Relaxed crystal structures

TaFeCoBe (F-43m), relaxed in r2SCAN:
{"group": "F-43m", "cell": {"a": 5.687}, "sites": [["Fe", "4c", 0.25, 0.25, 0.25], ["Co", "4d", 0.75, 0.75, 0.75], ["Ta", "4b", 0.5, 0.5, 0.5], ["Be", "4a", 0, 0, 0]]}

TiFeRhAl (F-43m), relaxed in r2SCAN:
{"group": "F-43m", "cell": {"a": 5.924}, "sites": [["Fe", "4c", 0.25, 0.25, 0.25], ["Rh", "4d", 0.75, 0.75, 0.75], ["Ti", "4b", 0.5, 0.5, 0.5], ["Al", "4a", 0, 0, 0]]}

TiFeIrGa (F-43m), relaxed in r2SCAN:
{"group": "F-43m", "cell": {"a": 5.968}, "sites": [["Fe", "4c", 0.25, 0.25, 0.25], ["Ir", "4d", 0.75, 0.75, 0.75], ["Ti", "4b", 0.5, 0.5, 0.5], ["Ga", "4a", 0, 0, 0]]}

NbFeSb (F-43m), relaxed in HSEsol:
{"group": "F-43m", "cell": {"a": 5.837}, "sites": [["Fe", "4c", 0.25, 0.25, 0.25], ["Nb", "4b", 0.5, 0.5, 0.5], ["Sb", "4a", 0, 0, 0]]}

TiFeRhAl (P4/nmm), relaxed in r2SCAN:
{"group": "P4/nmm", "origin": 1, "cell": {"a": 4.17, "c": 5.944}, "sites": [["Fe", "2a", 0, 0, 0], ["Rh", "2b", 0, 0, 0.5], ["Ti", "2c", 0, 0.5, 0.2299], ["Al", "2c", 0, 0.5, 0.7595]]}

TiFeRhAl (P42/mmc), relaxed in r2SCAN:
{"group": "P4_2/mmc", "cell": {"a": 4.191, "c": 5.932}, "sites": [["Fe", "2e", 0, 0, 0.25], ["Rh", "2f", 0.5, 0.5, 0.25], ["Ti", "2c", 0, 0.5, 0], ["Al", "2d", 0, 0.5, 0.5]]}
